Relaxed structures from a DFT study of Mo(PhEt)2 adsorbed on Mo(110) precovered with 4.6 O per nm²

They can include metastable forms and reference structures, such as a clean host or a free molecule. Learned potentials proposed many of the starting structures, and made any amorphous part.

A slab (C16H20Mo101O8), relaxed in rev-vdW-DF2 with the first 50 atoms held:
145
Lattice="13.6343 0 0 -4.5448 12.8545 0 0 0 30" pbc="T T F"
Mo 0 0 6
Mo 2.727 0 6
Mo 5.454 0 6
Mo 8.181 0 6
Mo 10.907 0 6
Mo -0.909 2.571 6
Mo 1.818 2.571 6
Mo 4.545 2.571 6
Mo 7.272 2.571 6
Mo 9.998 2.571 6
Mo -1.818 5.142 6
Mo 0.909 5.142 6
Mo 3.636 5.142 6
Mo 6.363 5.142 6
Mo 9.089 5.142 6
Mo -2.727 7.713 6
Mo 0 7.713 6
Mo 2.727 7.713 6
Mo 5.454 7.713 6
Mo 8.181 7.713 6
Mo -3.636 10.284 6
Mo -0.909 10.284 6
Mo 1.818 10.284 6
Mo 4.545 10.284 6
Mo 7.272 10.284 6
Mo 0.909 1.286 8.226
Mo 3.636 1.286 8.226
Mo 6.363 1.286 8.226
Mo 9.089 1.286 8.226
Mo 11.816 1.286 8.226
Mo 0 3.856 8.226
Mo 2.727 3.856 8.226
Mo 5.454 3.856 8.226
Mo 8.181 3.856 8.226
Mo 10.907 3.856 8.226
Mo -0.909 6.427 8.226
Mo 1.818 6.427 8.226
Mo 4.545 6.427 8.226
Mo 7.272 6.427 8.226
Mo 9.999 6.427 8.226
Mo -1.818 8.998 8.226
Mo 0.909 8.998 8.226
Mo 3.636 8.998 8.226
Mo 6.363 8.998 8.226
Mo 9.089 8.998 8.226
Mo -2.727 11.569 8.226
Mo 0 11.569 8.226
Mo 2.727 11.569 8.226
Mo 5.454 11.569 8.226
Mo 8.181 11.569 8.226
Mo 5.455 0 10.444
Mo 10.018 2.532 10.447
Mo 1.798 2.59 10.44
Mo 7.273 2.584 10.429
Mo 0.914 5.144 10.436
Mo 0.036 7.699 10.444
Mo 5.463 7.722 10.438
Mo 8.152 7.723 10.437
Mo -0.921 10.275 10.444
Mo 4.548 10.281 10.446
Mo -1.809 12.849 10.434
Mo 0.005 0.024 10.463
Mo 4.544 2.565 10.451
Mo 12.722 2.565 10.48
Mo -1.805 5.132 10.472
Mo 3.626 5.137 10.487
Mo 9.088 5.138 10.465
Mo 6.345 5.152 10.48
Mo 2.753 7.714 10.473
Mo 10.893 7.716 10.472
Mo 1.816 10.29 10.478
Mo 7.274 10.282 10.475
Mo 9.99 10.293 10.481
Mo 6.366 12.843 10.486
Mo 3.621 12.852 10.466
Mo 3.565 1.312 12.544
Mo 0.969 1.218 12.608
Mo 9.063 1.335 12.577
Mo 8.236 3.833 12.575
Mo 4.555 6.456 12.648
Mo 9.935 6.49 12.593
Mo -1.732 8.97 12.585
Mo 0.857 9.017 12.593
Mo 3.648 8.966 12.635
Mo -2.779 11.541 12.635
Mo 8.194 11.537 12.616
Mo 6.352 1.279 12.651
Mo 0.117 3.818 12.661
Mo 5.504 3.831 12.658
Mo 2.74 3.91 12.666
Mo 10.847 3.906 12.66
Mo -0.904 6.364 12.656
Mo 1.691 6.436 12.675
Mo 7.256 6.461 12.669
Mo 9.151 8.906 12.707
Mo 6.357 8.988 12.658
Mo 2.771 11.537 12.665
Mo 0.043 11.595 12.653
Mo 5.409 11.587 12.667
Mo 11.83 1.342 12.8
O 10.357 0.421 13.831
O 6.952 4.769 13.817
O 4.137 4.859 13.83
O 11.284 5.504 13.825
O 2.201 8.053 13.823
O -3.053 9.883 13.842
O 6.845 10.615 13.82
O -0.321 2.22 13.859
C 4.746 0.469 14.477
H 3.814 1.069 14.686
C 5.999 1.176 14.894
C 0.09 11.888 14.891
H 4.571 10.907 15.05
C 7.196 0.387 15.121
H 5.995 2.246 15.123
C 1.317 11.13 15.089
H -0.884 11.428 15.092
H 1.239 10.067 15.327
C 2.597 11.795 15.26
H 8.131 0.896 15.371
H 3.156 8.992 15.83
C 3.816 11.081 15.839
H 2.079 0.319 16.009
C 3.534 9.751 16.531
H 4.295 11.783 16.543
H 0.862 1.462 16.595
Mo 1.039 12.782 16.689
C 1.684 0.806 16.915
H 3.06 2.473 17.009
H 4.464 9.36 16.967
H 2.795 9.868 17.339
H 1.253 0.023 17.555
C 2.761 1.615 17.637
C 4.012 0.86 18.026
H 5.259 2.651 18.03
H -1.444 11.728 18.142
C 5.241 1.575 18.22
C -0.528 12.303 18.282
C 6.437 0.91 18.572
H 2.324 2.056 18.553
C 0.661 11.625 18.635
H 7.367 1.473 18.668
C 1.893 12.342 18.717
H 0.644 10.544 18.779
H 2.822 11.816 18.942

A slab (C16H20Mo101O8), relaxed in rev-vdW-DF2 with the first 50 atoms held:
145
Lattice="13.6343 0 0 -4.5448 12.8545 0 0 0 30" pbc="T T F"
Mo 0 0 6
Mo 2.727 0 6
Mo 5.454 0 6
Mo 8.181 0 6
Mo 10.907 0 6
Mo -0.909 2.571 6
Mo 1.818 2.571 6
Mo 4.545 2.571 6
Mo 7.272 2.571 6
Mo 9.998 2.571 6
Mo -1.818 5.142 6
Mo 0.909 5.142 6
Mo 3.636 5.142 6
Mo 6.363 5.142 6
Mo 9.089 5.142 6
Mo -2.727 7.713 6
Mo 0 7.713 6
Mo 2.727 7.713 6
Mo 5.454 7.713 6
Mo 8.181 7.713 6
Mo -3.636 10.284 6
Mo -0.909 10.284 6
Mo 1.818 10.284 6
Mo 4.545 10.284 6
Mo 7.272 10.284 6
Mo 0.909 1.286 8.226
Mo 3.636 1.286 8.226
Mo 6.363 1.286 8.226
Mo 9.089 1.286 8.226
Mo 11.816 1.286 8.226
Mo 0 3.856 8.226
Mo 2.727 3.856 8.226
Mo 5.454 3.856 8.226
Mo 8.181 3.856 8.226
Mo 10.907 3.856 8.226
Mo -0.909 6.427 8.226
Mo 1.818 6.427 8.226
Mo 4.545 6.427 8.226
Mo 7.272 6.427 8.226
Mo 9.999 6.427 8.226
Mo -1.818 8.998 8.226
Mo 0.909 8.998 8.226
Mo 3.636 8.998 8.226
Mo 6.363 8.998 8.226
Mo 9.089 8.998 8.226
Mo -2.727 11.569 8.226
Mo 0 11.569 8.226
Mo 2.727 11.569 8.226
Mo 5.454 11.569 8.226
Mo 8.181 11.569 8.226
Mo 5.455 0 10.444
Mo 10.018 2.532 10.447
Mo 1.798 2.59 10.44
Mo 7.273 2.584 10.428
Mo 0.914 5.144 10.436
Mo 0.036 7.699 10.444
Mo 5.463 7.722 10.438
Mo 8.152 7.723 10.437
Mo -0.92 10.275 10.444
Mo 4.548 10.282 10.446
Mo -1.809 12.849 10.435
Mo 0.006 0.025 10.463
Mo 4.544 2.565 10.451
Mo 12.722 2.565 10.48
Mo -1.805 5.132 10.472
Mo 3.626 5.137 10.487
Mo 9.088 5.138 10.465
Mo 6.344 5.152 10.48
Mo 2.753 7.714 10.473
Mo 10.894 7.716 10.472
Mo 1.816 10.29 10.478
Mo 7.274 10.282 10.475
Mo 9.99 10.293 10.481
Mo 6.366 12.843 10.486
Mo 3.621 12.852 10.466
Mo 3.566 1.314 12.544
Mo 0.97 1.219 12.609
Mo 6.352 1.28 12.649
Mo 9.063 1.335 12.576
Mo 8.237 3.834 12.574
Mo 4.555 6.456 12.648
Mo 9.936 6.49 12.593
Mo -1.732 8.971 12.586
Mo 0.856 9.017 12.593
Mo 3.648 8.966 12.636
Mo -2.778 11.542 12.636
Mo 8.195 11.538 12.616
Mo 0.117 3.819 12.66
Mo 5.504 3.832 12.657
Mo 2.74 3.91 12.666
Mo 10.847 3.906 12.66
Mo -0.904 6.365 12.656
Mo 1.691 6.437 12.675
Mo 7.256 6.461 12.668
Mo 9.151 8.907 12.707
Mo 6.357 8.989 12.658
Mo 2.771 11.537 12.665
Mo 0.045 11.596 12.654
Mo 5.409 11.587 12.667
Mo 11.831 1.343 12.8
O 10.357 0.421 13.831
O 6.953 4.768 13.817
O 4.138 4.86 13.831
O 11.284 5.504 13.825
O 2.2 8.053 13.823
O -3.054 9.883 13.842
O 6.845 10.615 13.82
O -0.321 2.222 13.859
C 4.752 0.477 14.476
H 3.82 1.077 14.684
C 6.005 1.186 14.889
C 0.096 11.897 14.896
C 7.201 0.399 15.127
H 5.998 2.255 15.12
H 4.588 10.939 15.066
C 1.324 11.14 15.09
H -0.879 11.435 15.092
H 1.248 10.078 15.331
C 2.604 11.807 15.263
H 8.136 0.91 15.373
H 3.18 9.002 15.807
C 3.822 11.096 15.848
H 2.071 0.483 16.058
C 3.543 9.756 16.521
H 0.963 1.762 16.58
H 4.286 11.793 16.567
Mo 1.044 12.798 16.689
C 1.726 1.054 16.936
H 3.23 2.609 16.948
H 4.47 9.367 16.965
H 2.792 9.857 17.32
H 1.23 0.35 17.62
C 2.873 1.803 17.613
C 4.066 0.965 18.017
H 5.427 2.676 18.034
H -1.514 11.898 18.12
C 5.339 1.602 18.218
C -0.565 12.414 18.272
H 2.487 2.313 18.515
C 6.483 0.863 18.593
C 0.578 11.657 18.619
H 7.446 1.366 18.7
C 1.853 12.299 18.724
H 0.493 10.578 18.758
H 2.745 11.717 18.956

A slab (C16H20Mo101O8), relaxed in rev-vdW-DF2 with the first 50 atoms held:
145
Lattice="13.6343 0 0 -4.5448 12.8545 0 0 0 30" pbc="T T F"
Mo 0 0 6
Mo 2.727 0 6
Mo 5.454 0 6
Mo 8.181 0 6
Mo 10.907 0 6
Mo -0.909 2.571 6
Mo 1.818 2.571 6
Mo 4.545 2.571 6
Mo 7.272 2.571 6
Mo 9.998 2.571 6
Mo -1.818 5.142 6
Mo 0.909 5.142 6
Mo 3.636 5.142 6
Mo 6.363 5.142 6
Mo 9.089 5.142 6
Mo -2.727 7.713 6
Mo 0 7.713 6
Mo 2.727 7.713 6
Mo 5.454 7.713 6
Mo 8.181 7.713 6
Mo -3.636 10.284 6
Mo -0.909 10.284 6
Mo 1.818 10.284 6
Mo 4.545 10.284 6
Mo 7.272 10.284 6
Mo 0.909 1.286 8.226
Mo 3.636 1.286 8.226
Mo 6.363 1.286 8.226
Mo 9.089 1.286 8.226
Mo 11.816 1.286 8.226
Mo 0 3.856 8.226
Mo 2.727 3.856 8.226
Mo 5.454 3.856 8.226
Mo 8.181 3.856 8.226
Mo 10.907 3.856 8.226
Mo -0.909 6.427 8.226
Mo 1.818 6.427 8.226
Mo 4.545 6.427 8.226
Mo 7.272 6.427 8.226
Mo 9.999 6.427 8.226
Mo -1.818 8.998 8.226
Mo 0.909 8.998 8.226
Mo 3.636 8.998 8.226
Mo 6.363 8.998 8.226
Mo 9.089 8.998 8.226
Mo -2.727 11.569 8.226
Mo 0 11.569 8.226
Mo 2.727 11.569 8.226
Mo 5.454 11.569 8.226
Mo 8.181 11.569 8.226
Mo 8.157 0.012 10.445
Mo 10.023 2.54 10.431
Mo 1.813 2.587 10.418
Mo 4.552 2.567 10.448
Mo 7.283 2.577 10.439
Mo 5.469 7.72 10.448
Mo -0.908 10.265 10.41
Mo 4.529 10.289 10.445
Mo 6.373 12.82 10.448
Mo 0.003 0.002 10.488
Mo 2.732 0.002 10.459
Mo 12.728 2.555 10.483
Mo -1.813 5.133 10.491
Mo 0.922 5.127 10.457
Mo 3.637 5.141 10.479
Mo 6.354 5.143 10.475
Mo 9.071 5.143 10.475
Mo -2.72 7.713 10.451
Mo 0.036 7.695 10.458
Mo 2.751 7.711 10.483
Mo 8.159 7.727 10.46
Mo 1.809 10.292 10.484
Mo 7.274 10.286 10.485
Mo 9.992 10.293 10.466
Mo 0.91 12.849 10.452
Mo 9.128 1.311 12.548
Mo 3.603 1.356 12.546
Mo 0.125 3.757 12.649
Mo 5.511 3.839 12.64
Mo 8.258 3.809 12.573
Mo 4.556 6.433 12.616
Mo 10.014 6.437 12.589
Mo 3.619 8.935 12.641
Mo 9.171 8.913 12.63
Mo -1.811 8.987 12.568
Mo 0.838 9.029 12.594
Mo -2.665 11.473 12.577
Mo 5.404 11.609 12.57
Mo 1.006 1.241 12.681
Mo 6.356 1.266 12.668
Mo 11.766 1.333 12.662
Mo 2.738 3.858 12.682
Mo 10.914 3.886 12.703
Mo -0.872 6.379 12.656
Mo 1.691 6.41 12.707
Mo 6.298 9.037 12.667
Mo 0.014 11.571 12.672
Mo 2.79 11.566 12.683
Mo 7.286 6.448 12.803
Mo 8.182 11.623 12.801
O 12.315 2.881 13.847
O 6.964 4.734 13.829
O 4.123 4.864 13.823
O 11.336 5.552 13.841
O 2.151 8.066 13.83
O 7.715 8.118 13.838
O 6.716 10.708 13.829
O -3.93 12.459 13.848
C 4.812 0.541 14.478
H 3.914 1.188 14.691
C 6.101 1.182 14.904
C 0.08 11.975 14.912
H 4.459 10.686 15.011
C 7.252 0.32 15.117
H 6.162 2.249 15.136
C 1.254 11.143 15.113
H -0.92 11.569 15.101
C 2.572 11.733 15.264
H 8.218 0.775 15.355
H 1.115 10.089 15.362
C 3.754 10.944 15.823
H 2.949 8.91 15.906
H 2.143 0.579 16.057
H 4.313 11.628 16.486
H 1.03 1.835 16.625
C 3.395 9.663 16.572
Mo 1.085 12.814 16.704
C 1.799 1.12 16.952
H 3.302 2.675 17.006
H 4.306 9.222 17
H 2.687 9.861 17.39
H 1.308 0.391 17.613
C 2.943 1.854 17.651
C 4.134 1.006 18.039
H 5.511 2.702 18.044
C 5.413 1.63 18.234
H -1.468 11.95 18.163
C -0.511 12.456 18.301
C 6.555 0.88 18.59
H 2.553 2.343 18.563
C 0.625 11.69 18.649
H 7.524 1.373 18.685
C 1.909 12.316 18.727
H 0.529 10.613 18.795
H 2.797 11.724 18.953

A slab (C16H20Mo101O8), relaxed in rev-vdW-DF2 with the first 50 atoms held:
145
Lattice="13.6343 0 0 -4.5448 12.8545 0 0 0 30" pbc="T T F"
Mo 0 0 6
Mo 2.727 0 6
Mo 5.454 0 6
Mo 8.181 0 6
Mo 10.907 0 6
Mo -0.909 2.571 6
Mo 1.818 2.571 6
Mo 4.545 2.571 6
Mo 7.272 2.571 6
Mo 9.998 2.571 6
Mo -1.818 5.142 6
Mo 0.909 5.142 6
Mo 3.636 5.142 6
Mo 6.363 5.142 6
Mo 9.089 5.142 6
Mo -2.727 7.713 6
Mo 0 7.713 6
Mo 2.727 7.713 6
Mo 5.454 7.713 6
Mo 8.181 7.713 6
Mo -3.636 10.284 6
Mo -0.909 10.284 6
Mo 1.818 10.284 6
Mo 4.545 10.284 6
Mo 7.272 10.284 6
Mo 0.909 1.286 8.226
Mo 3.636 1.286 8.226
Mo 6.363 1.286 8.226
Mo 9.089 1.286 8.226
Mo 11.816 1.286 8.226
Mo 0 3.856 8.226
Mo 2.727 3.856 8.226
Mo 5.454 3.856 8.226
Mo 8.181 3.856 8.226
Mo 10.907 3.856 8.226
Mo -0.909 6.427 8.226
Mo 1.818 6.427 8.226
Mo 4.545 6.427 8.226
Mo 7.272 6.427 8.226
Mo 9.999 6.427 8.226
Mo -1.818 8.998 8.226
Mo 0.909 8.998 8.226
Mo 3.636 8.998 8.226
Mo 6.363 8.998 8.226
Mo 9.089 8.998 8.226
Mo -2.727 11.569 8.226
Mo 0 11.569 8.226
Mo 2.727 11.569 8.226
Mo 5.454 11.569 8.226
Mo 8.181 11.569 8.226
Mo 13.613 0.006 10.435
Mo 7.252 2.58 10.443
Mo 6.362 5.143 10.432
Mo -2.725 7.723 10.442
Mo -0.038 7.73 10.429
Mo -3.616 10.281 10.443
Mo 4.513 10.299 10.428
Mo 3.651 12.849 10.441
Mo 10.905 0.003 10.468
Mo 1.823 2.541 10.464
Mo 4.524 2.566 10.498
Mo 9.991 2.577 10.465
Mo 12.722 2.576 10.452
Mo 0.916 5.149 10.473
Mo 3.636 5.128 10.475
Mo 9.074 5.136 10.486
Mo 11.8 5.154 10.492
Mo 2.715 7.716 10.461
Mo 5.454 7.709 10.458
Mo 8.201 7.719 10.474
Mo -0.895 10.291 10.473
Mo 1.817 10.288 10.472
Mo 7.268 10.288 10.462
Mo -1.823 12.84 10.459
Mo 0.938 12.843 10.456
Mo 9.026 1.361 12.535
Mo 6.44 1.248 12.592
Mo 0 3.86 12.578
Mo 4.543 6.319 12.623
Mo 1.756 6.492 12.583
Mo 9.995 6.459 12.639
Mo 0.978 8.938 12.612
Mo 6.296 9.054 12.566
Mo -2.8 11.601 12.576
Mo 5.495 11.588 12.639
Mo 8.249 11.559 12.588
Mo 0.947 1.32 12.651
Mo 3.711 1.261 12.674
Mo 11.834 1.302 12.66
Mo 5.553 3.812 12.665
Mo 10.931 3.814 12.709
Mo 8.179 3.93 12.675
Mo 7.121 6.446 12.679
Mo -0.969 6.46 12.66
Mo -1.873 8.983 12.652
Mo 3.695 9.023 12.667
Mo 9.045 8.963 12.655
Mo -0.042 11.587 12.677
Mo 2.706 11.568 12.726
Mo 2.59 3.894 12.807
O 5.149 2.221 13.843
O -1.265 4.798 13.832
O 9.546 4.896 13.842
O 7.598 8.067 13.828
O -1.514 10.633 13.816
O 6.889 12.516 13.816
O 2.345 2.212 13.867
O 3.077 5.568 13.855
C 2.185 8.581 14.767
C 1.289 10.954 14.777
C 1.047 9.498 14.893
H 6.771 0.793 15.021
H 2.04 7.532 15.037
C 3.543 9.136 14.957
C 3.741 10.585 15.002
H 9.307 0.586 15.066
H 0.039 9.122 15.083
C 2.625 11.514 15.072
H 0.445 11.602 15.066
H 4.374 8.471 15.21
H 4.749 10.944 15.234
C 7.274 0.06 15.683
C 8.683 0.544 15.981
H 8.655 1.557 16.405
H 6.678 0.069 16.613
H 2.843 6.176 16.554
Mo 2.305 9.86 16.701
H 4.66 12.74 16.694
H 1.852 4.876 17.229
H 0.447 6.882 17.211
C 2.327 5.838 17.465
C 1.274 6.839 17.941
H -0.25 9.093 18.127
H 3.089 5.65 18.235
C 1.759 8.249 18.19
H 3.899 7.805 18.253
C 0.807 9.313 18.297
C 3.141 8.581 18.362
C 1.209 10.655 18.535
C 3.553 9.919 18.614
H 0.461 11.449 18.566
H 4.617 10.15 18.694
C 2.594 10.968 18.662
H 2.915 11.999 18.819
H 0.82 6.463 18.877

A slab (C16H20Mo101O8, net moment 0.4 μB), relaxed in rev-vdW-DF2 with the first 50 atoms held:
145
Lattice="13.6343 0 0 -4.5448 12.8545 0 0 0 30" pbc="T T F"
Mo 0 0 6
Mo 2.727 0 6
Mo 5.454 0 6
Mo 8.181 0 6
Mo 10.907 0 6
Mo -0.909 2.571 6
Mo 1.818 2.571 6
Mo 4.545 2.571 6
Mo 7.272 2.571 6
Mo 9.998 2.571 6
Mo -1.818 5.142 6
Mo 0.909 5.142 6
Mo 3.636 5.142 6
Mo 6.363 5.142 6
Mo 9.089 5.142 6
Mo -2.727 7.713 6
Mo 0 7.713 6
Mo 2.727 7.713 6
Mo 5.454 7.713 6
Mo 8.181 7.713 6
Mo -3.636 10.284 6
Mo -0.909 10.284 6
Mo 1.818 10.284 6
Mo 4.545 10.284 6
Mo 7.272 10.284 6
Mo 0.909 1.286 8.226
Mo 3.636 1.286 8.226
Mo 6.363 1.286 8.226
Mo 9.089 1.286 8.226
Mo 11.816 1.286 8.226
Mo 0 3.856 8.226
Mo 2.727 3.856 8.226
Mo 5.454 3.856 8.226
Mo 8.181 3.856 8.226
Mo 10.907 3.856 8.226
Mo -0.909 6.427 8.226
Mo 1.818 6.427 8.226
Mo 4.545 6.427 8.226
Mo 7.272 6.427 8.226
Mo 9.999 6.427 8.226
Mo -1.818 8.998 8.226
Mo 0.909 8.998 8.226
Mo 3.636 8.998 8.226
Mo 6.363 8.998 8.226
Mo 9.089 8.998 8.226
Mo -2.727 11.569 8.226
Mo 0 11.569 8.226
Mo 2.727 11.569 8.226
Mo 5.454 11.569 8.226
Mo 8.181 11.569 8.226
Mo 5.456 0.004 10.441
Mo 4.57 2.563 10.448
Mo 10.008 2.584 10.442
Mo 12.696 2.579 10.435
Mo 3.615 5.149 10.439
Mo 9.111 5.137 10.447
Mo 2.723 7.715 10.442
Mo 10.906 7.705 10.448
Mo 7.263 10.293 10.448
Mo 10.003 10.254 10.43
Mo 8.168 -0.001 10.487
Mo 10.889 0.016 10.486
Mo 1.8 2.575 10.468
Mo 7.295 2.578 10.478
Mo -1.804 5.146 10.479
Mo 0.898 5.148 10.486
Mo 6.361 5.144 10.472
Mo 0.011 7.727 10.462
Mo 5.446 7.719 10.467
Mo 8.165 7.716 10.452
Mo -0.927 10.283 10.477
Mo 1.794 10.299 10.452
Mo 4.537 10.29 10.46
Mo 9.085 12.848 10.47
Mo -1.808 12.852 10.479
Mo 3.541 9.053 12.542
Mo 9.095 1.31 12.633
Mo 0.846 1.354 12.593
Mo 2.802 3.861 12.585
Mo 5.375 3.908 12.598
Mo -0.992 6.449 12.628
Mo 7.331 6.408 12.601
Mo 9.927 6.47 12.595
Mo 0.942 8.937 12.62
Mo 9.137 9.014 12.575
Mo 8.238 11.506 12.588
Mo 3.632 1.233 12.657
Mo 6.228 1.311 12.683
Mo 11.793 1.308 12.662
Mo 0.05 3.778 12.698
Mo 8.151 3.826 12.656
Mo 10.889 3.842 12.657
Mo 1.796 6.429 12.659
Mo 4.561 6.455 12.652
Mo 6.333 8.999 12.654
Mo -1.824 9.061 12.655
Mo 0.113 11.549 12.664
Mo 5.499 11.512 12.695
Mo -2.808 11.625 12.677
Mo 2.726 11.631 12.679
O 2.185 0.377 13.844
O 6.711 2.924 13.832
O 1.46 4.781 13.83
O 11.277 5.521 13.817
O 5.964 7.364 13.819
O -0.398 9.964 13.83
O 6.951 12.462 13.81
O 4.121 12.589 13.834
H 9.18 1.94 15.459
H 1.349 2.65 15.767
H 8.952 4.41 15.768
H 0.173 0.425 15.925
C 0.266 2.609 15.891
H 0.017 4.778 15.94
C -0.399 1.352 15.993
C -0.49 3.814 15.996
C 11.826 1.309 16.191
C 11.732 3.758 16.19
H 11.323 0.343 16.254
C 11.051 2.508 16.274
H 11.176 4.691 16.259
C 9.549 2.406 16.396
C 8.806 3.718 16.615
H 7.726 3.533 16.695
H 9.303 1.68 17.19
H 9.139 4.232 17.531
Mo -0.902 2.566 17.853
H 1.828 2.823 19.195
H 0.805 0.529 19.36
C 0.761 2.712 19.39
H 0.369 4.86 19.43
C 0.182 1.415 19.487
C -0.065 3.864 19.526
H 9.732 1.353 19.59
H 9.555 3.112 19.648
H 11.973 0.278 19.736
C 12.418 1.275 19.7
C 12.171 3.715 19.734
C 11.573 2.42 19.815
H 11.536 4.602 19.799
C 10.102 2.264 20.09
C 9.808 2.184 21.594
H 8.73 2.069 21.778
H 10.325 1.328 22.051
H 10.147 3.094 22.11
